Relaxed structures from a DFT study of V on Si's site at the C core of the basal 30° Shockley partial in SiC (P63mc)

They can include metastable forms and reference structures, such as a clean host or a free molecule. Learned potentials proposed many of the starting structures, and made any amorphous part.

The defect in the dipole's cell (C448Si447V, net moment 1 μB), relaxed in r2SCAN:
896
Lattice="19.1785 -20.1684 -0.681 18.2296 20.1684 0.7312 0 0 12.3107" pbc="T T T"
Si 20.818 -2.2 0.132
C 15.391 -0.335 0.079
Si 11.857 0.245 0.054
C 17.269 -17.957 0.192
Si 20.833 -17.332 0.196
C 20.886 -15.441 0.249
C 20.898 -5.353 0.242
Si 19.106 -4.73 0.229
C 19.053 -2.835 0.157
C 24.432 -2.8 0.184
Si 15.491 -2.226 0.194
Si 26.209 -2.137 0.196
C 15.552 -15.435 0.286
Si 19.112 -14.809 0.26
C 19.14 -12.914 0.291
C 24.5 -12.925 0.313
Si 15.585 -12.29 0.326
Si 20.924 -12.289 0.291
C 15.593 -10.406 0.326
C 20.932 -10.398 0.302
Si 17.37 -9.774 0.303
Si 22.713 -9.762 0.323
C 17.364 -7.882 0.285
C 22.706 -7.86 0.317
Si 15.585 -7.266 0.301
Si 20.919 -7.244 0.283
C 15.566 -5.383 0.274
Si 13.786 -4.77 0.321
Si 24.474 -4.696 0.277
C 13.749 -2.885 0.291
C 13.805 -12.905 0.365
C 10.257 -10.392 0.43
C 26.287 -10.402 0.382
Si 12.037 -9.777 0.378
Si 28.07 -9.767 0.448
C 12.033 -7.896 0.36
Si 10.252 -7.291 0.424
Si 26.285 -7.21 0.391
C 10.248 -5.42 0.433
C 26.281 -5.298 0.358
Si 10.245 -2.336 0.37
C 28.066 -7.854 0.475
Si 8.477 -4.791 0.505
Si 29.895 -4.698 0.543
C 8.481 -2.914 0.549
C 31.673 -5.35 0.596
C 29.94 -2.801 0.603
Si 8.655 0.243 0.625
C 3.22 -2.844 0.669
Si 4.997 -2.221 0.656
Si 31.754 -2.191 0.69
C 5.071 -0.326 0.755
C 31.88 -0.297 0.837
Si 3.323 0.313 0.78
Si 35.421 0.321 0.838
Si 30.142 0.344 0.91
C 3.423 2.204 0.874
Si 7.047 2.789 0.938
C 8.844 2.114 0.989
C 30.202 2.242 1.025
Si 33.739 2.845 0.961
C 7.088 4.687 0.994
Si 5.301 5.34 0.963
Si 7.111 7.862 1.038
Si 28.48 2.971 1.142
Si 10.696 5.297 1.116
Si 32.017 5.374 1.07
C 10.689 7.212 1.12
C 12.495 4.679 1.247
C 28.49 4.827 1.163
Si 26.71 5.42 1.24
C 26.708 7.297 1.232
Si 12.472 7.854 1.2
Si 28.487 7.903 1.174
C 12.464 9.754 1.213
Si 24.926 10.398 1.23
C 24.929 12.28 1.227
Si 12.472 12.924 1.246
C 24.998 2.252 1.314
Si 12.522 2.779 1.339
C 23.182 4.753 1.321
Si 16.076 5.348 1.32
Si 21.404 5.372 1.34
C 16.052 7.245 1.278
C 21.384 7.264 1.308
Si 17.828 7.876 1.301
Si 23.153 7.896 1.284
C 17.818 9.765 1.291
C 23.149 9.776 1.267
Si 14.248 10.39 1.259
Si 19.597 10.399 1.292
C 14.253 12.291 1.281
C 19.604 12.293 1.301
Si 17.828 12.915 1.308
Si 23.159 12.908 1.273
C 17.853 14.805 1.34
C 23.174 14.791 1.305
Si 16.081 15.438 1.339
Si 21.41 15.431 1.34
Si 25.074 0.353 1.436
C 14.339 2.186 1.413
C 19.706 2.215 1.424
Si 17.917 2.836 1.421
Si 23.223 2.865 1.37
C 17.865 4.725 1.353
C 16.133 17.334 1.401
Si 17.923 17.964 1.418
C 23.343 -0.297 1.524
Si 19.807 0.32 1.531
C 18.003 19.859 1.497
C 18.059 -0.323 1.569
Si 14.453 0.294 1.595
C 19.93 -17.959 1.721
Si 18.166 -17.329 1.739
C 16.397 -2.849 1.733
C 21.731 -2.822 1.693
Si 18.152 -2.211 1.684
Si 23.502 -2.181 1.688
C 12.668 -0.357 1.697
C 18.214 -15.44 1.793
Si 16.446 -14.806 1.824
Si 21.791 -14.814 1.797
C 21.818 -12.915 1.828
Si 18.251 -12.291 1.835
Si 23.605 -12.292 1.85
C 18.26 -10.403 1.84
Si 20.039 -9.768 1.838
C 14.696 -7.885 1.849
C 20.031 -7.872 1.824
Si 18.249 -7.254 1.817
C 18.227 -5.366 1.781
C 23.582 -5.334 1.818
Si 16.443 -4.742 1.794
Si 21.783 -4.718 1.775
C 27.207 -2.72 1.815
Si 12.832 -2.242 1.815
C 16.471 -12.914 1.855
Si 12.924 -12.277 1.915
C 12.928 -10.4 1.909
C 23.609 -10.395 1.868
Si 14.703 -9.774 1.869
Si 25.393 -9.758 1.912
C 25.388 -7.847 1.919
Si 12.914 -7.273 1.888
Si 23.598 -7.229 1.86
C 12.896 -5.389 1.875
Si 27.191 -4.653 1.903
Si 9.364 -9.777 1.978
C 9.361 -7.902 1.968
Si 7.589 -7.279 2.028
Si 28.965 -7.223 2.032
C 28.976 -5.317 2.05
Si 11.116 -4.767 1.955
C 11.072 -2.844 1.971
C 7.597 -5.404 2.054
Si 5.838 -4.751 2.111
Si 7.661 -2.261 2.129
Si 29.052 -2.159 2.143
Si 32.582 -4.722 2.159
C 5.873 -2.857 2.171
C 32.633 -2.825 2.228
Si 2.348 -2.208 2.219
C 7.812 -0.368 2.215
Si 34.432 -2.201 2.267
C 2.419 -0.313 2.297
Si 0.666 0.319 2.318
Si 6.018 0.288 2.287
Si 27.635 0.55 2.347
C 34.521 -0.306 2.366
Si 32.762 0.329 2.402
C 6.122 2.176 2.445
Si 4.341 2.821 2.43
C 29.274 -0.293 2.455
C 32.845 2.219 2.496
C 4.393 4.715 2.487
Si 9.779 2.728 2.615
Si 31.092 2.861 2.566
C 9.79 4.647 2.621
C 31.125 4.75 2.615
Si 7.999 5.311 2.557
C 8.007 7.223 2.583
Si 9.792 7.851 2.649
C 27.62 2.369 2.705
Si 29.37 5.418 2.695
C 29.376 7.295 2.705
C 9.786 9.757 2.677
Si 11.569 10.394 2.742
Si 25.852 2.918 2.824
C 25.827 4.791 2.798
Si 13.394 5.328 2.789
Si 24.054 5.397 2.844
C 13.375 7.231 2.753
C 18.721 7.255 2.846
C 24.043 7.282 2.821
Si 15.154 7.866 2.805
Si 20.493 7.884 2.844
Si 25.817 7.902 2.778
C 15.144 9.759 2.804
C 20.486 9.77 2.829
C 25.815 9.776 2.761
Si 16.925 10.394 2.827
Si 22.262 10.402 2.811
C 11.569 12.302 2.77
C 16.932 12.291 2.842
C 22.268 12.291 2.814
Si 15.153 12.916 2.83
Si 20.496 12.915 2.841
C 11.605 2.134 2.883
C 22.356 2.23 2.928
Si 15.24 2.823 2.941
Si 20.577 2.847 2.949
C 15.191 4.713 2.859
C 20.527 4.736 2.89
Si 18.745 5.361 2.885
C 15.179 14.808 2.862
C 20.517 14.802 2.873
Si 18.749 15.436 2.889
C 18.795 17.33 2.947
C 26.054 -0.247 2.989
Si 22.447 0.335 3.044
C 17.038 2.205 2.969
C 15.409 -0.337 3.125
C 20.701 -0.311 3.089
Si 17.153 0.309 3.083
C 19.052 -2.835 3.238
Si 20.816 -2.199 3.212
C 17.269 -17.957 3.269
Si 20.834 -17.332 3.271
C 20.886 -15.442 3.326
Si 19.112 -14.809 3.337
C 15.565 -5.379 3.348
C 20.897 -5.354 3.321
Si 19.106 -4.73 3.308
C 13.747 -2.871 3.339
C 24.449 -2.787 3.26
Si 15.495 -2.225 3.259
Si 26.237 -2.117 3.279
Si 11.793 0.253 3.289
C 15.552 -15.435 3.363
C 13.806 -12.905 3.443
C 19.14 -12.914 3.369
C 24.498 -12.922 3.39
Si 15.585 -12.289 3.402
Si 20.925 -12.289 3.368
C 15.593 -10.405 3.401
C 20.932 -10.398 3.38
Si 17.369 -9.773 3.38
Si 22.713 -9.762 3.4
C 12.033 -7.896 3.438
C 17.363 -7.881 3.361
C 22.706 -7.862 3.395
Si 15.584 -7.264 3.378
Si 20.919 -7.244 3.362
C 26.283 -5.298 3.433
Si 13.785 -4.762 3.389
Si 24.48 -4.689 3.354
C 10.256 -10.391 3.508
C 26.287 -10.401 3.46
Si 12.036 -9.777 3.455
Si 28.07 -9.766 3.525
Si 10.253 -7.29 3.492
Si 26.285 -7.21 3.467
C 10.248 -5.419 3.502
C 28.067 -7.854 3.552
Si 8.477 -4.792 3.592
Si 29.894 -4.699 3.625
Si 10.231 -2.319 3.611
C 31.673 -5.35 3.674
C 8.475 -2.918 3.656
C 3.22 -2.844 3.741
C 29.936 -2.803 3.693
Si 4.999 -2.221 3.726
Si 31.749 -2.187 3.774
C 5.079 -0.326 3.801
Si 3.327 0.313 3.839
C 31.86 -0.293 3.933
Si 8.592 0.263 3.851
Si 35.423 0.321 3.916
C 3.425 2.203 3.948
Si 30.102 0.352 4.005
Si 7.034 2.805 4.021
Si 33.739 2.846 4.039
Si 5.298 5.345 4.042
C 8.81 2.14 4.082
C 30.205 2.24 4.109
C 7.08 4.697 4.073
Si 32.018 5.374 4.147
Si 7.11 7.863 4.116
C 10.219 -0.506 4.161
Si 28.474 2.927 4.229
C 28.486 4.802 4.245
Si 10.699 5.3 4.19
C 10.69 7.215 4.196
C 12.503 4.691 4.319
Si 26.712 5.414 4.319
C 26.709 7.294 4.31
Si 12.473 7.856 4.276
Si 28.487 7.905 4.252
C 12.464 9.756 4.289
C 23.149 9.776 4.344
Si 14.249 10.391 4.336
Si 24.926 10.399 4.307
C 24.929 12.281 4.305
Si 12.472 12.924 4.324
Si 23.159 12.909 4.349
C 24.998 2.262 4.389
Si 12.539 2.799 4.41
Si 23.224 2.866 4.445
C 17.865 4.725 4.431
C 23.181 4.754 4.398
Si 16.077 5.35 4.398
Si 21.404 5.373 4.417
C 16.052 7.246 4.356
C 21.383 7.265 4.385
Si 17.828 7.876 4.378
Si 23.153 7.896 4.361
C 17.818 9.766 4.368
Si 19.597 10.399 4.37
C 14.253 12.292 4.358
C 19.604 12.293 4.379
Si 17.828 12.915 4.386
C 17.853 14.805 4.419
C 23.174 14.792 4.379
Si 16.082 15.438 4.417
Si 21.41 15.431 4.416
Si 25.113 0.37 4.496
C 14.359 2.192 4.485
C 19.705 2.215 4.503
Si 17.916 2.836 4.499
C 16.133 17.334 4.478
Si 17.923 17.964 4.497
C 18.047 -0.32 4.649
C 23.363 -0.288 4.585
Si 19.801 0.32 4.61
C 18.003 19.859 4.576
C 12.852 -0.366 4.735
Si 14.542 0.298 4.653
C 19.933 -17.96 4.798
Si 18.167 -17.33 4.817
C 16.387 -2.844 4.811
C 21.735 -2.82 4.769
Si 18.146 -2.209 4.763
Si 23.506 -2.173 4.76
C 18.215 -15.44 4.871
Si 16.446 -14.806 4.902
Si 21.788 -14.81 4.875
C 16.47 -12.913 4.933
C 21.816 -12.913 4.906
Si 18.251 -12.29 4.913
Si 23.605 -12.292 4.928
C 18.259 -10.402 4.918
C 23.609 -10.395 4.946
Si 14.707 -9.779 4.946
Si 20.038 -9.768 4.916
C 14.706 -7.895 4.926
C 20.03 -7.872 4.902
Si 18.247 -7.253 4.895
Si 23.598 -7.229 4.936
C 12.929 -5.421 4.949
C 18.224 -5.365 4.859
C 23.583 -5.334 4.893
Si 16.438 -4.739 4.872
Si 21.785 -4.716 4.851
C 27.198 -2.731 4.896
Si 12.878 -2.261 4.886
Si 12.924 -12.276 4.992
C 12.929 -10.398 4.986
Si 25.393 -9.757 4.989
C 9.365 -7.892 5.047
C 25.388 -7.846 4.996
Si 12.93 -7.288 4.964
Si 11.156 -4.837 5.027
Si 27.189 -4.657 4.981
C 11.17 -3.007 5.034
Si 9.365 -9.772 5.057
Si 7.588 -7.278 5.106
Si 28.965 -7.224 5.11
C 7.591 -5.405 5.133
C 28.973 -5.321 5.129
Si 5.829 -4.756 5.189
Si 32.583 -4.723 5.236
C 5.845 -2.869 5.249
Si 7.604 -2.25 5.209
Si 29.023 -2.147 5.222
C 32.637 -2.828 5.303
Si 2.355 -2.208 5.297
Si 34.434 -2.201 5.343
C 7.617 -0.356 5.308
C 2.438 -0.313 5.375
C 34.528 -0.306 5.441
Si 0.675 0.318 5.396
Si 5.929 0.305 5.375
C 29.162 -0.262 5.515
Si 32.774 0.331 5.471
C 6.098 2.191 5.523
Si 4.331 2.833 5.509
C 32.848 2.22 5.573
Si 31.096 2.863 5.64
C 4.386 4.722 5.564
Si 8 5.314 5.633
Si 9.798 2.745 5.678
C 9.795 4.657 5.696
C 31.126 4.751 5.692
C 8.007 7.226 5.66
Si 9.792 7.853 5.726
C 27.591 2.372 5.778
Si 29.371 5.42 5.764
C 13.375 7.236 5.831
C 29.377 7.296 5.779
C 9.786 9.758 5.754
C 25.816 9.779 5.838
Si 11.569 10.394 5.82
C 11.569 12.301 5.848
C 10.25 -0.509 5.905
C 11.639 2.16 5.937
Si 25.837 2.928 5.899
C 15.19 4.717 5.939
C 25.821 4.798 5.877
Si 13.395 5.336 5.866
Si 24.051 5.4 5.921
C 18.721 7.255 5.924
C 24.041 7.284 5.898
Si 15.154 7.868 5.883
Si 20.494 7.884 5.922
Si 25.817 7.904 5.855
C 15.144 9.761 5.881
C 20.486 9.771 5.907
Si 16.926 10.395 5.905
Si 22.262 10.403 5.888
C 16.932 12.291 5.92
C 22.269 12.292 5.892
Si 15.153 12.915 5.907
Si 20.496 12.916 5.919
C 15.179 14.807 5.94
C 25.948 -0.284 6.045
C 22.36 2.23 6.005
Si 15.238 2.828 6.02
Si 20.579 2.847 6.027
C 20.528 4.736 5.968
Si 18.746 5.361 5.963
C 20.519 14.803 5.951
Si 18.751 15.437 5.967
C 18.799 17.332 6.026
Si 22.458 0.335 6.112
Si 27.59 0.554 6.141
C 17.037 2.208 6.051
C 15.411 -0.329 6.229
C 20.708 -0.311 6.163
Si 11.88 0.271 6.186
Si 17.154 0.312 6.178
C 17.269 -17.957 6.347
C 19.053 -2.834 6.313
C 24.432 -2.799 6.339
Si 15.496 -2.219 6.348
Si 20.818 -2.199 6.287
Si 20.834 -17.332 6.351
C 15.552 -15.435 6.441
C 20.886 -15.442 6.404
Si 19.112 -14.809 6.415
C 19.14 -12.914 6.446
Si 20.925 -12.289 6.447
C 17.363 -7.88 6.44
Si 20.919 -7.244 6.439
C 15.564 -5.378 6.429
C 20.898 -5.353 6.397
Si 19.106 -4.729 6.385
Si 24.473 -4.695 6.433
C 13.748 -2.866 6.435
Si 26.209 -2.137 6.351
C 13.806 -12.905 6.521
C 24.5 -12.924 6.468
Si 15.585 -12.289 6.481
C 15.593 -10.405 6.482
C 20.932 -10.398 6.458
C 26.287 -10.4 6.537
Si 12.037 -9.776 6.534
Si 17.369 -9.773 6.458
Si 22.714 -9.761 6.478
C 12.033 -7.894 6.515
C 22.706 -7.86 6.472
Si 15.583 -7.262 6.456
Si 26.285 -7.21 6.546
C 26.281 -5.298 6.513
Si 13.785 -4.758 6.471
Si 10.254 -2.311 6.505
C 10.257 -10.392 6.585
Si 28.07 -9.766 6.604
C 28.067 -7.854 6.631
Si 10.254 -7.285 6.579
C 10.251 -5.411 6.586
Si 8.481 -4.783 6.658
Si 29.895 -4.698 6.698
C 8.491 -2.904 6.7
C 31.673 -5.35 6.751
C 3.222 -2.844 6.825
C 29.94 -2.801 6.758
Si 5.001 -2.22 6.812
Si 31.754 -2.191 6.845
Si 8.673 0.253 6.755
C 5.078 -0.326 6.912
Si 3.327 0.313 6.937
C 31.88 -0.297 6.992
Si 35.421 0.321 6.994
C 3.424 2.204 7.029
Si 30.142 0.344 7.065
C 8.839 2.124 7.135
Si 7.045 2.793 7.088
Si 33.739 2.845 7.117
C 7.086 4.69 7.148
Si 5.3 5.341 7.118
C 30.202 2.242 7.181
Si 32.017 5.374 7.225
Si 7.109 7.865 7.193
Si 28.48 2.971 7.297
C 28.49 4.827 7.319
Si 10.695 5.306 7.27
C 10.688 7.219 7.274
Si 28.488 7.904 7.329
C 12.5 4.703 7.394
Si 26.71 5.42 7.396
C 16.052 7.247 7.434
C 26.708 7.297 7.388
Si 12.472 7.856 7.355
Si 23.153 7.896 7.439
C 12.465 9.756 7.368
C 17.818 9.766 7.446
C 23.149 9.776 7.422
Si 14.249 10.391 7.414
Si 19.597 10.399 7.448
Si 24.926 10.399 7.385
C 14.253 12.292 7.436
C 24.929 12.28 7.383
Si 12.473 12.924 7.402
Si 23.159 12.909 7.428
C 24.998 2.252 7.47
Si 12.524 2.812 7.479
Si 23.223 2.865 7.526
C 17.865 4.726 7.509
C 23.182 4.753 7.476
Si 16.076 5.351 7.477
Si 21.404 5.372 7.496
C 21.383 7.265 7.463
Si 17.828 7.876 7.457
C 19.604 12.293 7.456
Si 17.828 12.915 7.464
C 17.853 14.805 7.496
C 23.175 14.792 7.461
Si 16.081 15.439 7.494
Si 21.411 15.432 7.496
Si 25.073 0.353 7.591
C 14.341 2.199 7.564
C 19.706 2.216 7.58
Si 17.918 2.837 7.577
C 16.133 17.334 7.556
Si 17.923 17.964 7.574
C 18.06 -0.321 7.727
C 23.343 -0.297 7.68
Si 14.47 0.306 7.737
Si 19.808 0.321 7.688
C 18.003 19.859 7.653
C 21.73 -2.822 7.849
Si 18.151 -2.21 7.841
Si 23.501 -2.181 7.843
C 12.712 -0.355 7.787
C 19.931 -17.959 7.876
Si 18.166 -17.329 7.895
C 18.215 -15.44 7.949
C 18.227 -5.365 7.936
Si 16.443 -4.741 7.949
Si 21.783 -4.717 7.93
C 16.395 -2.847 7.888
Si 16.446 -14.806 7.98
Si 21.791 -14.814 7.952
C 16.471 -12.914 8.011
C 21.818 -12.915 7.983
Si 18.251 -12.29 7.99
Si 23.605 -12.292 8.005
C 18.26 -10.402 7.995
C 23.609 -10.395 8.023
Si 14.702 -9.773 8.024
Si 20.039 -9.768 7.993
C 14.695 -7.882 8.004
C 20.031 -7.872 7.98
Si 12.913 -7.268 8.042
Si 18.248 -7.253 7.972
Si 23.597 -7.229 8.015
C 12.895 -5.38 8.026
C 23.582 -5.334 7.974
C 27.207 -2.721 7.97
Si 12.835 -2.229 7.968
Si 12.924 -12.276 8.07
C 12.928 -10.399 8.064
Si 9.364 -9.775 8.133
Si 25.393 -9.758 8.067
C 9.362 -7.899 8.122
C 25.388 -7.846 8.074
Si 11.115 -4.755 8.11
Si 27.191 -4.654 8.058
C 11.069 -2.818 8.124
Si 7.59 -7.276 8.182
Si 28.966 -7.223 8.188
C 7.599 -5.4 8.207
C 28.976 -5.317 8.205
Si 5.84 -4.749 8.266
Si 32.582 -4.722 8.315
C 5.88 -2.854 8.325
Si 7.672 -2.258 8.283
Si 29.052 -2.159 8.299
C 32.633 -2.825 8.383
Si 2.349 -2.208 8.374
Si 34.432 -2.201 8.422
C 7.844 -0.365 8.367
Si 6.032 0.289 8.441
C 2.421 -0.313 8.452
C 34.521 -0.306 8.521
Si 0.667 0.319 8.473
Si 27.635 0.55 8.502
C 29.274 -0.293 8.61
Si 32.762 0.329 8.558
C 6.125 2.177 8.599
Si 4.343 2.821 8.585
C 4.393 4.715 8.642
C 32.845 2.219 8.651
Si 31.092 2.861 8.722
Si 7.993 5.32 8.711
C 8.003 7.229 8.738
Si 9.762 2.749 8.752
C 9.779 4.664 8.773
C 31.125 4.75 8.77
Si 9.79 7.853 8.805
C 9.786 9.758 8.832
C 27.62 2.369 8.86
Si 13.394 5.332 8.946
Si 29.37 5.418 8.85
C 13.374 7.234 8.91
C 29.376 7.295 8.86
Si 25.817 7.903 8.933
C 25.815 9.777 8.916
Si 11.569 10.394 8.898
C 11.569 12.302 8.926
C 11.587 2.221 8.999
Si 25.852 2.918 8.979
C 15.189 4.714 9.016
C 20.527 4.736 9.046
C 25.827 4.791 8.953
Si 18.745 5.361 9.041
Si 24.054 5.397 8.999
C 18.721 7.255 9.002
C 24.043 7.282 8.976
Si 15.154 7.867 8.962
Si 20.493 7.884 9
C 15.144 9.76 8.959
C 20.486 9.771 8.985
Si 16.926 10.395 8.983
Si 22.262 10.402 8.966
C 16.932 12.292 8.998
C 22.268 12.291 8.969
Si 15.153 12.916 8.985
Si 20.496 12.915 8.996
C 15.179 14.808 9.017
C 20.517 14.802 9.028
Si 18.75 15.436 9.045
C 26.054 -0.247 9.144
C 17.036 2.205 9.125
C 22.356 2.23 9.084
Si 15.237 2.824 9.095
Si 20.576 2.847 9.105
C 18.796 17.33 9.103
C 20.7 -0.311 9.246
Si 17.149 0.309 9.242
Si 22.446 0.335 9.2
C 15.403 -0.336 9.282
C 17.269 -17.957 9.424
Si 20.835 -17.333 9.427
C 19.051 -2.834 9.394
C 24.449 -2.787 9.416
Si 15.491 -2.225 9.414
Si 20.815 -2.199 9.367
Si 26.237 -2.117 9.435
V 11.749 0.279 9.43
C 15.552 -15.435 9.518
C 20.887 -15.442 9.482
Si 19.113 -14.809 9.492
C 19.141 -12.914 9.524
C 24.497 -12.921 9.546
Si 20.925 -12.289 9.524
C 20.932 -10.398 9.535
Si 17.37 -9.773 9.535
C 17.363 -7.881 9.516
C 22.706 -7.862 9.55
Si 15.584 -7.264 9.533
Si 20.918 -7.244 9.517
C 15.565 -5.38 9.503
C 20.897 -5.354 9.476
Si 13.786 -4.763 9.543
Si 19.105 -4.729 9.464
Si 24.48 -4.689 9.51
C 13.744 -2.875 9.494
C 13.806 -12.905 9.598
Si 15.585 -12.289 9.557
C 15.593 -10.405 9.556
C 26.287 -10.4 9.616
Si 12.037 -9.776 9.609
Si 22.713 -9.762 9.556
C 12.033 -7.895 9.592
Si 10.253 -7.289 9.645
Si 26.285 -7.21 9.623
C 26.283 -5.298 9.589
C 10.256 -10.391 9.663
Si 28.07 -9.766 9.681
C 28.067 -7.854 9.708
C 10.249 -5.418 9.655
Si 8.477 -4.792 9.747
C 31.673 -5.35 9.829
Si 29.894 -4.699 9.78
C 8.476 -2.918 9.812
C 29.936 -2.803 9.848
Si 10.234 -2.314 9.786
C 3.222 -2.843 9.896
Si 5.002 -2.22 9.881
Si 31.749 -2.187 9.93
C 5.085 -0.325 9.953
Si 3.33 0.313 9.992
Si 8.602 0.269 10.019
C 31.86 -0.293 10.088
Si 35.423 0.321 10.071
C 3.427 2.203 10.104
Si 30.102 0.352 10.16
C 8.811 2.147 10.234
Si 7.032 2.807 10.177
Si 33.739 2.846 10.194
C 7.079 4.699 10.228
Si 5.297 5.346 10.197
C 30.205 2.24 10.265
Si 10.696 5.299 10.346
Si 32.018 5.374 10.302
Si 7.109 7.864 10.272
Si 28.474 2.927 10.384
C 28.486 4.802 10.4
C 10.689 7.214 10.352
Si 12.472 7.854 10.434
Si 28.487 7.906 10.407
C 12.464 9.755 10.446
C 10.203 -0.534 10.457
C 24.998 2.261 10.544
C 12.501 4.69 10.477
Si 26.712 5.415 10.474
C 16.051 7.245 10.512
C 21.384 7.265 10.541
C 26.709 7.294 10.465
Si 17.827 7.876 10.534
Si 23.153 7.897 10.517
C 17.818 9.765 10.524
C 23.15 9.776 10.499
Si 14.248 10.39 10.492
Si 19.596 10.399 10.525
Si 24.926 10.399 10.462
C 14.253 12.291 10.514
C 19.604 12.292 10.534
C 24.929 12.281 10.459
Si 12.472 12.924 10.48
Si 17.828 12.915 10.542
Si 23.159 12.909 10.504
C 23.175 14.793 10.533
C 14.35 2.185 10.638
Si 12.534 2.79 10.557
Si 23.224 2.866 10.6
C 17.863 4.724 10.587
C 23.182 4.754 10.553
Si 16.075 5.348 10.555
Si 21.404 5.373 10.573
C 17.853 14.805 10.574
Si 16.082 15.438 10.572
Si 21.411 15.432 10.57
C 16.133 17.334 10.633
C 23.364 -0.289 10.74
Si 25.113 0.37 10.652
C 19.703 2.215 10.659
Si 17.914 2.834 10.655
Si 17.923 17.964 10.652
C 18.003 19.859 10.731
C 18.042 -0.322 10.807
Si 14.517 0.288 10.806
Si 19.797 0.319 10.767
C 21.735 -2.82 10.924
Si 18.144 -2.211 10.919
Si 23.506 -2.174 10.916
C 12.843 -0.431 10.942
C 19.933 -17.96 10.953
Si 18.167 -17.33 10.972
C 18.215 -15.44 11.027
Si 21.788 -14.81 11.031
C 18.223 -5.365 11.014
C 23.583 -5.334 11.048
Si 16.437 -4.741 11.028
Si 21.785 -4.716 11.006
C 16.384 -2.846 10.967
Si 16.446 -14.806 11.057
C 16.47 -12.913 11.088
C 21.816 -12.913 11.062
Si 12.924 -12.276 11.147
Si 18.251 -12.29 11.068
Si 23.605 -12.292 11.084
C 12.929 -10.398 11.141
C 18.26 -10.403 11.073
C 23.609 -10.395 11.102
Si 14.708 -9.78 11.101
Si 20.038 -9.768 11.071
Si 25.393 -9.758 11.146
C 14.707 -7.897 11.082
C 20.03 -7.872 11.058
Si 12.931 -7.291 11.12
Si 18.247 -7.254 11.05
Si 23.598 -7.229 11.092
C 12.929 -5.424 11.105
Si 27.189 -4.657 11.136
C 27.198 -2.731 11.052
Si 12.874 -2.297 11.057
Si 9.366 -9.772 11.211
C 9.365 -7.892 11.2
C 25.388 -7.846 11.152
Si 11.152 -4.848 11.185
C 11.164 -3.022 11.203
Si 7.588 -7.279 11.261
Si 28.965 -7.224 11.266
C 7.59 -5.407 11.287
C 28.973 -5.321 11.284
Si 5.829 -4.756 11.344
Si 32.583 -4.723 11.391
C 5.844 -2.869 11.405
Si 7.604 -2.251 11.365
Si 29.023 -2.148 11.378
C 32.637 -2.828 11.458
Si 2.355 -2.208 11.452
Si 34.434 -2.201 11.499
C 7.613 -0.354 11.47
C 2.438 -0.313 11.528
Si 0.675 0.318 11.55
Si 5.926 0.306 11.531
C 34.528 -0.306 11.596
Si 32.774 0.331 11.626
C 29.162 -0.262 11.671
C 6.099 2.192 11.68
C 32.848 2.22 11.728
Si 4.331 2.833 11.665
C 4.386 4.722 11.72
Si 9.795 2.74 11.837
Si 31.096 2.863 11.796
C 31.126 4.751 11.847
Si 8 5.312 11.789
C 8.007 7.224 11.815
C 27.591 2.372 11.933
C 9.795 4.652 11.853
Si 29.371 5.42 11.919
C 29.377 7.296 11.934
Si 9.792 7.851 11.882
C 9.787 9.757 11.91
C 25.821 4.798 12.032
Si 13.391 5.325 12.027
C 13.373 7.229 11.989
Si 15.153 7.865 12.039
Si 25.817 7.904 12.01
C 15.143 9.759 12.037
C 25.816 9.779 11.993
Si 11.569 10.393 11.976
Si 22.262 10.403 12.043
C 11.569 12.301 12.004
C 22.269 12.292 12.046
C 10.222 -0.532 12.127
C 11.633 2.14 12.089
Si 25.837 2.928 12.054
C 15.187 4.71 12.095
C 20.528 4.736 12.123
Si 18.746 5.36 12.118
Si 24.051 5.4 12.077
C 18.721 7.255 12.08
C 24.042 7.284 12.053
Si 20.494 7.884 12.077
C 20.486 9.771 12.062
Si 16.925 10.394 12.06
C 16.932 12.291 12.075
Si 15.153 12.915 12.063
Si 20.496 12.916 12.074
C 15.179 14.807 12.095
C 20.519 14.803 12.105
Si 18.751 15.437 12.122
C 25.948 -0.285 12.201
C 17.032 2.204 12.206
C 22.36 2.23 12.16
Si 15.232 2.818 12.176
Si 20.578 2.847 12.182
C 18.799 17.331 12.18
C 20.708 -0.312 12.318
Si 17.143 0.309 12.335
Si 22.458 0.335 12.267
Si 27.59 0.554 12.296
